Relaxed structures from a DFT study of Cr on Hf's site in HfZrO4 (Pc)

They can include metastable forms and reference structures, such as a clean host or a free molecule. Learned potentials proposed many of the starting structures, and made any amorphous part.

A periodic cell (CrHf23O96Zr24, net moment 2 μB), relaxed in HSE06:
144
Lattice="-5.2703 -10.0914 5.0721 -5.2277 5.0457 -10.1443 5.2845 -5.0457 -10.1443" pbc="T T T"
Zr -0.12 -1.195 -17.751
O -1.367 0.173 -16.472
O -1.519 -5.025 -16.372
O -0.702 -2.242 -15.977
Hf 0.195 -3.879 -15.184
Hf -2.417 -1.177 -15.211
Cr -2.232 -6.36 -15.104
O -3.727 -5.29 -14.069
O -1.143 -4.93 -13.948
O -3.789 -0.186 -13.94
O -1.164 0.175 -13.944
O -1.876 -7.222 -13.486
O -4.52 -7.938 -13.367
O -4.51 -2.903 -13.4
O 0.723 -2.882 -13.407
O -1.881 -2.212 -13.436
Zr -2.748 -8.919 -12.662
Zr -5.361 -6.225 -12.703
Zr -0.087 -6.23 -12.666
Zr -2.747 -3.927 -12.746
Zr 2.516 -3.862 -12.665
Zr -0.136 -1.188 -12.668
Zr -2.758 1.19 -12.673
O -4.013 -10.277 -11.404
O -1.385 -9.923 -11.405
O -3.996 -5.236 -11.446
O 1.243 -5.227 -11.393
O -1.376 -4.864 -11.414
O 3.867 -4.862 -11.388
O -4.015 -0.173 -11.396
O -1.406 0.185 -11.397
O -3.318 -7.903 -10.871
O -0.715 -7.26 -10.915
O -5.947 -7.232 -10.876
O -3.319 -2.864 -10.882
O 1.927 -2.849 -10.879
O -5.943 -2.187 -10.874
O -0.696 -2.183 -10.861
O -3.346 2.232 -10.891
Hf -5.039 -3.865 -10.158
Hf -2.437 -11.271 -10.138
Hf -5.061 -8.913 -10.145
Hf 0.21 -8.919 -10.149
Hf -2.42 -6.22 -10.147
Hf 2.826 -6.231 -10.122
Hf 0.197 -3.863 -10.14
Hf -2.442 -1.189 -10.139
Hf -5.059 1.171 -10.123
O -3.813 -10.274 -8.874
O -1.184 -9.897 -8.882
O -3.806 -5.22 -8.898
O 1.46 -5.201 -8.872
O -6.432 -4.853 -8.87
O -1.172 -4.871 -8.88
O 4.093 -4.855 -8.876
O -3.808 -0.179 -8.867
O -1.18 0.178 -8.866
O -6.429 0.195 -8.815
O 0.737 -7.876 -8.396
O -7.152 -2.184 -8.361
O -1.922 -12.277 -8.349
O -4.543 -7.905 -8.348
O -7.159 -7.221 -8.343
O -1.908 -7.221 -8.349
O 3.345 -7.221 -8.331
O -4.544 -2.864 -8.333
O 0.725 -2.85 -8.341
O -1.908 -2.181 -8.335
O -4.52 2.19 -8.347
Zr -0.153 -11.252 -7.61
Zr -2.779 -8.904 -7.603
Zr 2.457 -8.936 -7.553
Zr -5.396 -6.229 -7.606
Zr -0.131 -6.232 -7.603
Zr -2.77 -3.862 -7.606
Zr 2.488 -3.853 -7.592
Zr -7.988 -3.843 -7.606
Zr -5.427 -1.2 -7.561
Zr -0.143 -1.177 -7.595
Zr -2.777 1.18 -7.59
O 1.047 -10.096 -6.477
O -4.065 -10.267 -6.325
O -1.484 -9.926 -6.326
O -4.024 -5.228 -6.341
O 1.223 -5.215 -6.326
O -9.274 -5.097 -6.305
O -6.658 -4.85 -6.319
O -1.403 -4.854 -6.327
O -4.071 -0.164 -6.32
O -1.41 0.181 -6.315
O -0.704 -12.274 -5.796
O -3.356 -7.89 -5.799
O 1.9 -7.863 -5.799
O -5.973 -7.231 -5.799
O -0.723 -7.244 -5.82
O -3.347 -2.842 -5.804
O 1.921 -2.848 -5.791
O -0.709 -2.192 -5.797
O -3.346 2.19 -5.789
O -8.498 -2.609 -5.706
O -5.973 -2.207 -5.747
Hf -2.467 -11.265 -5.064
Hf -5.085 -8.913 -5.063
Hf 0.174 -8.93 -5.081
Hf -7.696 -6.216 -5.054
Hf -2.436 -6.228 -5.075
Hf -5.057 -3.89 -5.055
Hf 0.182 -3.866 -5.061
Hf -2.433 -1.183 -5.054
Hf 0.17 -13.913 -5.023
O -3.819 -10.264 -3.795
O -1.187 -9.92 -3.805
O -9.061 -5.215 -3.794
O -3.81 -5.23 -3.811
O -6.438 -4.872 -3.793
O -1.181 -4.877 -3.794
O -3.796 -0.181 -3.793
O -1.168 0.175 -3.786
O -1.909 -12.278 -3.275
O -4.544 -7.913 -3.261
O -7.174 -7.233 -3.268
O -1.909 -7.232 -3.271
O -4.53 -2.873 -3.27
O 0.709 -2.854 -3.266
O -1.897 -2.178 -3.263
Zr -2.775 -8.906 -2.524
Zr -5.404 -6.239 -2.521
Zr -0.136 -6.249 -2.526
Zr -2.766 -3.866 -2.532
Zr -0.135 -1.167 -2.497
O -1.397 -9.904 -1.26
O -4.031 -5.226 -1.277
O -4.04 -10.267 -1.244
O -1.402 -4.853 -1.236
O -3.35 -2.843 -0.752
O -3.346 -7.893 -0.719
O -5.973 -7.24 -0.712
O -0.71 -2.177 -0.709
Hf -2.447 -11.262 0.003
Hf -5.075 -8.909 0.029
Hf -2.451 -6.214 0.005
O -3.827 -5.222 1.23
O -3.81 -10.261 1.291
O -4.542 -7.907 1.841

A periodic cell (CrHf23O96Zr24, charge -1, net moment 3 μB), relaxed in HSE06:
144
Lattice="-5.2703 -10.0914 5.0721 -5.2277 5.0457 -10.1443 5.2845 -5.0457 -10.1443" pbc="T T T"
Zr -0.116 -1.159 -17.738
O -1.369 -4.859 -16.476
O -1.439 0.177 -16.468
O -0.689 -2.174 -15.93
Hf -2.403 -6.22 -15.199
Hf 0.252 -3.813 -15.194
Hf -2.432 -1.175 -15.211
O -3.782 -5.204 -13.948
O -1.154 -4.856 -13.949
O -3.793 -0.173 -13.941
O -1.161 0.18 -13.95
O -4.513 -7.88 -13.452
O -1.893 -7.22 -13.399
O -4.519 -2.855 -13.411
O 0.723 -2.896 -13.358
O -1.891 -2.172 -13.408
Zr -5.372 -6.233 -12.676
Zr -0.133 -6.228 -12.678
Zr -2.745 -3.853 -12.671
Zr 2.503 -3.881 -12.656
Zr -0.106 -1.177 -12.697
Zr -2.745 1.185 -12.672
Zr -2.758 -8.941 -12.635
O -4.151 -10.123 -11.526
O -1.388 -9.905 -11.402
O -4.013 -5.214 -11.403
O 1.243 -5.235 -11.392
O -1.381 -4.855 -11.4
O 3.878 -4.872 -11.398
O -4.004 -0.181 -11.392
O -1.372 0.192 -11.404
O -3.327 -7.868 -10.863
O -5.955 -7.238 -10.88
O -0.688 -7.23 -10.861
O -3.316 -2.845 -10.858
O -5.947 -2.187 -10.869
O -0.687 -2.179 -10.862
O -3.32 2.198 -10.874
O 1.943 -2.868 -10.839
Hf -5.053 -8.932 -10.154
Hf 0.171 -8.939 -10.153
Hf -2.423 -6.221 -10.139
Hf 2.821 -6.23 -10.135
Hf -5.052 -3.863 -10.139
Hf 0.195 -3.865 -10.139
Hf -2.42 -1.156 -10.127
Hf -5.042 1.18 -10.123
Cr -2.247 -11.363 -9.941
O -3.766 -10.322 -8.954
O -1.177 -9.978 -8.89
O -3.805 -5.228 -8.872
O 1.443 -5.232 -8.869
O -6.425 -4.872 -8.88
O -1.179 -4.868 -8.868
O 4.074 -4.854 -8.875
O -6.427 0.179 -8.874
O -1.165 0.181 -8.872
O -3.793 -0.157 -8.85
O -1.904 -12.292 -8.285
O -4.529 -7.941 -8.327
O 0.694 -7.938 -8.332
O -7.158 -7.225 -8.343
O -1.908 -7.247 -8.345
O 3.324 -7.226 -8.34
O -4.536 -2.861 -8.334
O 0.708 -2.866 -8.333
O -7.152 -2.176 -8.34
O -1.909 -2.177 -8.334
O -4.54 2.191 -8.324
Zr -2.771 -8.961 -7.656
Zr -0.12 -11.286 -7.591
Zr 2.488 -8.912 -7.603
Zr -5.384 -6.242 -7.607
Zr -0.146 -6.244 -7.6
Zr -8.013 -3.862 -7.611
Zr -2.768 -3.86 -7.599
Zr 2.478 -3.859 -7.603
Zr -5.384 -1.165 -7.587
Zr -0.143 -1.175 -7.605
Zr -2.77 1.252 -7.533
O -4.014 -10.281 -6.354
O 1.234 -10.276 -6.324
O -1.389 -9.904 -6.342
O -9.271 -5.226 -6.348
O -4.028 -5.23 -6.33
O 1.2 -5.225 -6.326
O -6.643 -4.859 -6.339
O -1.415 -4.866 -6.327
O -4.022 -0.148 -6.307
O -1.392 0.186 -6.322
O -0.704 -12.281 -5.789
O -3.331 -7.912 -5.797
O 1.911 -7.897 -5.805
O -5.958 -7.236 -5.805
O -0.707 -7.229 -5.782
O -8.583 -2.848 -5.816
O -3.34 -2.845 -5.798
O 1.907 -2.848 -5.793
O -5.955 -2.185 -5.788
O -0.715 -2.19 -5.796
O -3.307 2.266 -5.745
Hf 0.202 -13.962 -5.067
Hf -2.433 -11.267 -5.072
Hf -5.062 -8.911 -5.069
Hf 0.185 -8.915 -5.07
Hf -7.691 -6.211 -5.079
Hf -2.454 -6.233 -5.067
Hf -5.07 -3.875 -5.062
Hf 0.175 -3.868 -5.068
Hf -2.442 -1.171 -5.062
O -3.815 -10.266 -3.816
O -1.187 -9.912 -3.808
O -9.068 -5.223 -3.839
O -3.822 -5.222 -3.801
O -6.449 -4.868 -3.809
O -1.193 -4.867 -3.8
O -3.812 -0.186 -3.79
O -1.185 0.171 -3.798
O -1.931 -12.259 -3.258
O -7.173 -7.221 -3.286
O -1.922 -7.221 -3.257
O -4.548 -2.867 -3.264
O 0.707 -2.869 -3.263
O -1.919 -2.184 -3.263
O -4.559 -7.909 -3.249
Zr -2.788 -8.903 -2.531
Zr -5.453 -6.217 -2.49
Zr -0.151 -6.222 -2.527
Zr -2.785 -3.867 -2.526
Zr -0.148 -1.187 -2.525
O -4.039 -10.272 -1.267
O -1.413 -9.898 -1.26
O -4.034 -5.235 -1.256
O -1.406 -4.859 -1.255
O -3.35 -7.901 -0.716
O -5.988 -7.225 -0.671
O -3.357 -2.863 -0.72
O -0.719 -2.191 -0.714
Hf -2.451 -11.266 -0.007
Hf -5.087 -8.915 0.007
Hf -2.451 -6.219 0.006
O -3.828 -10.274 1.259
O -3.829 -5.233 1.27
O -4.557 -7.924 1.811

A periodic cell (CrHf23O96Zr24, charge -2, net moment 4 μB), relaxed in HSE06:
144
Lattice="-5.2703 -10.0914 5.0721 -5.2277 5.0457 -10.1443 5.2845 -5.0457 -10.1443" pbc="T T T"
Zr -0.124 -1.234 -17.691
O -1.487 -5.006 -16.596
O -1.37 0.21 -16.469
O -0.708 -2.172 -15.944
Hf -2.413 -6.204 -15.223
Hf -2.385 -1.198 -15.217
Cr 0.275 -3.744 -15.085
O -3.818 -5.238 -13.955
O -1.212 -4.828 -13.993
O -3.808 -0.182 -13.962
O -1.181 0.2 -13.951
O -4.523 -7.912 -13.397
O -1.888 -7.212 -13.404
O -4.52 -2.874 -13.411
O -1.909 -2.142 -13.367
O 0.754 -2.864 -13.033
Zr -2.746 -8.899 -12.671
Zr -5.369 -6.222 -12.665
Zr -0.124 -6.156 -12.746
Zr -2.734 -3.873 -12.714
Zr 2.492 -3.87 -12.659
Zr -2.757 1.172 -12.692
Zr -0.138 -1.175 -12.632
O -4.01 -10.261 -11.401
O -1.389 -9.91 -11.402
O 1.264 -5.263 -11.399
O -3.988 -5.222 -11.406
O 3.891 -4.862 -11.393
O -1.357 -4.84 -11.425
O -4.008 -0.187 -11.429
O -1.388 0.2 -11.389
O -3.319 -7.896 -10.855
O -0.689 -7.224 -10.875
O -3.303 -2.859 -10.852
O -5.939 -2.19 -10.886
O -3.318 2.193 -10.888
O -5.929 -7.219 -10.841
O -0.676 -2.144 -10.766
O 2.012 -2.921 -10.711
Hf -2.407 -6.212 -10.154
Hf 0.221 -3.862 -10.155
Hf -5.052 1.17 -10.162
Hf -2.443 -11.287 -10.147
Hf -5.06 -8.923 -10.138
Hf 0.191 -8.903 -10.147
Hf 2.834 -6.224 -10.139
Hf -5.039 -3.856 -10.13
Hf -2.433 -1.171 -10.124
O -3.82 -10.289 -8.87
O -1.188 -9.905 -8.874
O -3.8 -5.231 -8.875
O 1.443 -5.239 -8.876
O -6.422 -4.877 -8.875
O -1.175 -4.86 -8.892
O 4.08 -4.878 -8.862
O -3.824 -0.155 -8.918
O -6.433 0.185 -8.918
O -1.183 0.179 -8.862
O -7.157 -2.211 -8.382
O -4.531 2.188 -8.374
O -1.914 -12.27 -8.335
O -4.543 -7.93 -8.319
O 0.696 -7.921 -8.337
O -7.168 -7.22 -8.327
O -1.919 -7.22 -8.337
O 3.335 -7.231 -8.337
O -4.537 -2.871 -8.32
O 0.704 -2.888 -8.294
O -1.926 -2.163 -8.301
Zr -0.149 -11.277 -7.606
Zr -2.77 -8.916 -7.603
Zr 2.488 -8.929 -7.601
Zr -5.396 -6.233 -7.599
Zr -0.137 -6.225 -7.616
Zr -8.014 -3.856 -7.596
Zr -2.774 -3.855 -7.592
Zr 2.49 -3.871 -7.611
Zr -0.142 -1.182 -7.594
Zr -5.391 -1.143 -7.567
Zr -2.811 1.162 -7.559
O -3.878 -0.35 -6.424
O -4.015 -10.282 -6.307
O 1.177 -10.267 -6.33
O -1.413 -9.91 -6.327
O -9.282 -5.239 -6.326
O -4.024 -5.246 -6.331
O 1.239 -5.236 -6.342
O -6.655 -4.877 -6.327
O -1.387 -4.868 -6.347
O -1.345 0.217 -6.319
O -0.696 -12.277 -5.778
O -3.335 -7.906 -5.787
O 1.91 -7.917 -5.784
O -5.954 -7.237 -5.779
O -0.713 -7.232 -5.8
O -8.592 -2.86 -5.799
O 1.933 -2.862 -5.78
O -5.954 -2.216 -5.784
O -0.703 -2.18 -5.786
O -3.345 2.198 -5.806
O -3.296 -2.922 -5.735
Hf 0.19 -13.976 -5.059
Hf -5.074 -8.921 -5.052
Hf 0.172 -8.915 -5.074
Hf -7.702 -6.233 -5.053
Hf -2.445 -6.215 -5.077
Hf -5.063 -3.872 -5.057
Hf 0.19 -3.871 -5.083
Hf -2.462 -1.149 -5.084
Hf -2.433 -11.275 -5.044
O -3.821 -10.276 -3.788
O -1.198 -9.91 -3.797
O -9.057 -5.208 -3.802
O -3.822 -5.238 -3.796
O -6.442 -4.867 -3.796
O -1.199 -4.862 -3.824
O -3.83 -0.156 -3.812
O -1.19 0.175 -3.804
O -4.546 -7.921 -3.254
O -7.173 -7.23 -3.252
O -1.92 -7.227 -3.277
O -4.558 -2.86 -3.253
O 0.701 -2.871 -3.273
O -1.917 -12.25 -3.215
O -1.932 -2.167 -3.238
Zr -0.151 -6.225 -2.552
Zr -2.776 -8.909 -2.523
Zr -5.417 -6.235 -2.523
Zr -2.792 -3.849 -2.534
Zr -0.158 -1.183 -2.532
O -4.016 -10.285 -1.252
O -1.395 -9.899 -1.253
O -4.045 -5.226 -1.259
O -1.408 -4.867 -1.288
O -3.348 -7.9 -0.731
O -5.965 -7.223 -0.7
O -3.337 -2.877 -0.699
O -0.723 -2.191 -0.73
Hf -2.445 -11.266 0.006
Hf -5.079 -8.921 0.006
Hf -2.446 -6.216 0
O -3.825 -10.267 1.27
O -3.84 -5.241 1.267
O -4.57 -7.921 1.819

A periodic cell (CrHf23O96Zr24, net moment 2 μB), relaxed in DD-r2SCAN (20.5% exact exchange):
144
Lattice="-5.2573 -10.0683 5.0593 -5.2122 5.0342 -10.1186 5.2723 -5.0342 -10.1186" pbc="T T T"
Zr -0.114 -1.191 -17.707
O -1.351 0.174 -16.43
O -1.5 -5.008 -16.328
O -0.694 -2.236 -15.925
Hf -2.407 -1.174 -15.174
Cr -2.232 -6.337 -15.063
Hf 0.197 -3.876 -15.148
O -3.719 -5.288 -14.034
O -1.145 -4.916 -13.916
O -3.783 -0.196 -13.908
O -1.164 0.18 -13.912
O -1.875 -7.197 -13.444
O -4.503 -2.911 -13.356
O 0.715 -2.89 -13.363
O -1.88 -2.198 -13.392
O -4.511 -7.931 -13.325
Zr -5.342 -6.212 -12.671
Zr -2.735 -3.918 -12.71
Zr -2.736 -8.902 -12.631
Zr -0.083 -6.218 -12.635
Zr 2.514 -3.857 -12.633
Zr -0.13 -1.186 -12.636
Zr -2.746 1.183 -12.641
O -3.991 -10.259 -11.374
O -1.37 -9.898 -11.375
O -3.975 -5.23 -11.415
O 1.252 -5.221 -11.364
O -1.361 -4.852 -11.385
O 3.869 -4.848 -11.359
O -3.993 -0.179 -11.366
O -1.39 0.185 -11.368
O -0.708 -7.242 -10.877
O -3.33 2.219 -10.85
O -3.303 -7.891 -10.832
O -5.925 -7.214 -10.836
O -3.304 -2.863 -10.841
O 1.928 -2.848 -10.839
O -5.921 -2.182 -10.834
O -0.688 -2.177 -10.821
Hf -2.427 -11.246 -10.112
Hf -5.045 -8.897 -10.12
Hf 0.212 -8.903 -10.123
Hf -2.411 -6.205 -10.122
Hf 2.822 -6.215 -10.097
Hf -5.024 -3.862 -10.132
Hf 0.199 -3.859 -10.114
Hf -2.432 -1.185 -10.113
Hf -5.043 1.164 -10.098
O -3.808 -10.26 -8.854
O -1.184 -9.87 -8.862
O -3.801 -5.218 -8.877
O 1.452 -5.199 -8.852
O -1.174 -4.854 -8.86
O -6.419 -4.838 -8.851
O 4.078 -4.837 -8.857
O -3.803 -0.189 -8.846
O -6.416 0.199 -8.795
O -1.182 0.183 -8.847
O 0.73 -7.872 -8.364
O -1.923 -12.239 -8.317
O -4.535 -7.901 -8.317
O -7.145 -7.196 -8.311
O -1.908 -7.196 -8.319
O 3.331 -7.196 -8.301
O -4.537 -2.872 -8.302
O 0.718 -2.858 -8.309
O -7.139 -2.171 -8.332
O -1.908 -2.168 -8.303
O -4.513 2.172 -8.316
Zr -0.147 -11.228 -7.59
Zr -2.767 -8.887 -7.585
Zr -5.377 -6.215 -7.587
Zr -0.127 -6.219 -7.583
Zr -2.758 -3.857 -7.587
Zr -7.965 -3.836 -7.584
Zr 2.486 -3.848 -7.574
Zr -0.139 -1.175 -7.577
Zr -2.766 1.174 -7.571
Zr 2.455 -8.918 -7.535
Zr -5.408 -1.2 -7.542
O 1.063 -10.089 -6.449
O -4.042 -10.249 -6.309
O -1.466 -9.9 -6.31
O -4.003 -5.222 -6.324
O 1.231 -5.209 -6.31
O -9.238 -5.096 -6.287
O -6.629 -4.839 -6.303
O -1.389 -4.842 -6.311
O -4.049 -0.171 -6.303
O -1.395 0.182 -6.299
O -0.7 -12.244 -5.768
O -3.341 -7.878 -5.772
O 1.899 -7.852 -5.772
O -5.952 -7.213 -5.771
O -0.715 -7.227 -5.793
O -3.334 -2.841 -5.777
O 1.922 -2.848 -5.763
O -0.702 -2.186 -5.77
O -3.333 2.179 -5.761
O -8.479 -2.616 -5.682
O -5.956 -2.201 -5.722
Hf -2.458 -11.239 -5.053
Hf -5.069 -8.897 -5.051
Hf 0.176 -8.915 -5.069
Hf -2.428 -6.213 -5.062
Hf 0.175 -13.884 -5.014
Hf -7.674 -6.202 -5.043
Hf -5.044 -3.883 -5.044
Hf 0.184 -3.862 -5.048
Hf -2.425 -1.179 -5.042
O -3.815 -10.25 -3.788
O -1.189 -9.892 -3.797
O -9.043 -5.212 -3.787
O -3.807 -5.228 -3.804
O -6.428 -4.855 -3.786
O -1.183 -4.861 -3.787
O -3.793 -0.19 -3.786
O -1.172 0.179 -3.78
O -1.91 -12.24 -3.256
O -1.91 -7.206 -3.252
O -4.525 -2.88 -3.252
O -4.539 -7.909 -3.243
O -7.161 -7.207 -3.249
O 0.701 -2.862 -3.248
O -1.899 -2.164 -3.245
Zr -2.765 -8.89 -2.518
Zr -5.386 -6.225 -2.516
Zr -0.133 -6.236 -2.52
Zr -2.756 -3.861 -2.526
Zr -0.132 -1.166 -2.492
O -1.384 -9.88 -1.257
O -4.011 -5.22 -1.272
O -4.02 -10.251 -1.241
O -1.389 -4.842 -1.233
O -3.332 -7.881 -0.705
O -5.953 -7.222 -0.697
O -3.337 -2.842 -0.738
O -0.704 -2.171 -0.695
Hf -2.44 -11.236 0.003
Hf -5.061 -8.894 0.027
Hf -2.444 -6.2 0.005
O -3.824 -5.22 1.227
O -3.807 -10.247 1.285
O -4.538 -7.902 1.845

A periodic cell (CrHf23O96Zr24, charge -1, net moment 3 μB), relaxed in DD-r2SCAN (20.5% exact exchange):
144
Lattice="-5.2573 -10.0683 5.0593 -5.2122 5.0342 -10.1186 5.2723 -5.0342 -10.1186" pbc="T T T"
Zr -0.108 -1.159 -17.693
O -1.352 -4.846 -16.432
O -1.418 0.178 -16.426
O -0.681 -2.169 -15.876
Hf -2.394 -6.206 -15.161
Hf 0.252 -3.813 -15.157
Hf -2.421 -1.172 -15.173
O -3.778 -5.204 -13.915
O -1.157 -4.84 -13.915
O -3.789 -0.183 -13.909
O -1.163 0.184 -13.917
O -4.506 -7.878 -13.405
O -1.893 -7.195 -13.354
O -4.512 -2.864 -13.365
O -1.892 -2.158 -13.362
O 0.716 -2.903 -13.315
Zr -0.102 -1.176 -12.665
Zr -2.746 -8.925 -12.605
Zr -5.354 -6.22 -12.644
Zr -0.128 -6.215 -12.645
Zr 2.5 -3.876 -12.625
Zr -2.734 -3.849 -12.639
Zr -2.735 1.178 -12.641
O -4.119 -10.117 -11.485
O -1.365 -9.872 -11.377
O -3.991 -5.209 -11.374
O 1.251 -5.229 -11.363
O 3.878 -4.859 -11.368
O -1.366 -4.842 -11.37
O -3.982 -0.187 -11.363
O -1.357 0.192 -11.375
O -3.312 -7.858 -10.821
O -5.933 -7.221 -10.839
O -0.678 -7.209 -10.817
O 1.943 -2.867 -10.798
O -3.301 -2.846 -10.816
O -5.925 -2.181 -10.828
O -0.679 -2.173 -10.82
O -3.305 2.185 -10.833
Hf -5.037 -8.918 -10.129
Hf 0.173 -8.924 -10.127
Hf -2.415 -6.207 -10.114
Hf 2.816 -6.216 -10.109
Hf -5.037 -3.86 -10.114
Hf 0.197 -3.861 -10.113
Hf -2.412 -1.155 -10.102
Hf -5.027 1.172 -10.099
Cr -2.256 -11.339 -9.915
O -3.765 -10.31 -8.93
O -1.181 -9.949 -8.871
O -3.8 -5.226 -8.852
O -6.414 -4.856 -8.861
O 4.059 -4.838 -8.854
O -6.416 0.184 -8.854
O -1.17 0.188 -8.851
O 1.434 -5.23 -8.849
O -1.182 -4.851 -8.848
O -3.789 -0.169 -8.831
O -1.906 -12.255 -8.255
O -4.524 -7.937 -8.296
O 0.687 -7.933 -8.297
O -7.146 -7.199 -8.311
O -1.909 -7.22 -8.311
O 3.311 -7.2 -8.307
O -4.53 -2.869 -8.302
O 0.701 -2.873 -8.3
O -7.139 -2.162 -8.307
O -1.91 -2.163 -8.301
O -4.534 2.17 -8.293
Zr -0.118 -11.259 -7.574
Zr -2.76 -8.943 -7.635
Zr 2.485 -8.895 -7.583
Zr -5.367 -6.229 -7.589
Zr -0.143 -6.23 -7.581
Zr -7.99 -3.858 -7.592
Zr -2.758 -3.856 -7.58
Zr 2.475 -3.854 -7.584
Zr -5.367 -1.164 -7.568
Zr -0.139 -1.173 -7.586
Zr -2.758 1.241 -7.518
O -3.994 -10.264 -6.336
O 1.241 -10.259 -6.308
O -1.375 -9.879 -6.325
O -9.237 -5.221 -6.331
O -4.007 -5.224 -6.313
O 1.209 -5.219 -6.31
O -1.4 -4.854 -6.31
O -6.616 -4.847 -6.323
O -4.001 -0.156 -6.291
O -1.379 0.186 -6.305
O -0.697 -12.251 -5.761
O -3.317 -7.901 -5.769
O 1.912 -7.886 -5.775
O -5.937 -7.218 -5.778
O -0.7 -7.211 -5.753
O -8.556 -2.849 -5.787
O -3.326 -2.847 -5.769
O 1.908 -2.849 -5.765
O -5.934 -2.179 -5.76
O -0.708 -2.183 -5.767
O -3.298 2.252 -5.719
Hf 0.201 -13.934 -5.054
Hf -2.426 -11.241 -5.059
Hf -5.049 -8.895 -5.056
Hf 0.185 -8.9 -5.057
Hf -7.67 -6.198 -5.067
Hf -2.446 -6.219 -5.053
Hf 0.176 -3.865 -5.055
Hf -5.056 -3.871 -5.05
Hf -2.435 -1.169 -5.049
O -3.813 -10.254 -3.808
O -1.192 -9.884 -3.8
O -9.052 -5.223 -3.83
O -3.82 -5.221 -3.793
O -6.44 -4.853 -3.804
O -1.197 -4.851 -3.793
O -3.809 -0.196 -3.784
O -1.19 0.177 -3.791
O -7.161 -7.196 -3.268
O -1.932 -12.223 -3.24
O -4.553 -7.905 -3.23
O -1.924 -7.195 -3.237
O -4.543 -2.875 -3.244
O 0.699 -2.876 -3.244
O -1.921 -2.17 -3.243
Zr -2.779 -8.887 -2.525
Zr -5.435 -6.203 -2.484
Zr -0.149 -6.209 -2.521
Zr -2.776 -3.862 -2.519
Zr -0.145 -1.185 -2.52
O -4.02 -10.254 -1.262
O -1.4 -9.875 -1.256
O -4.012 -5.231 -1.251
O -1.392 -4.846 -1.251
O -3.337 -7.889 -0.7
O -5.972 -7.206 -0.658
O -3.343 -2.863 -0.704
O -0.713 -2.185 -0.699
Hf -2.445 -11.24 -0.006
Hf -5.075 -8.896 0.007
Hf -2.444 -6.204 0.006
O -3.826 -10.261 1.254
O -3.827 -5.23 1.264
O -4.553 -7.919 1.817
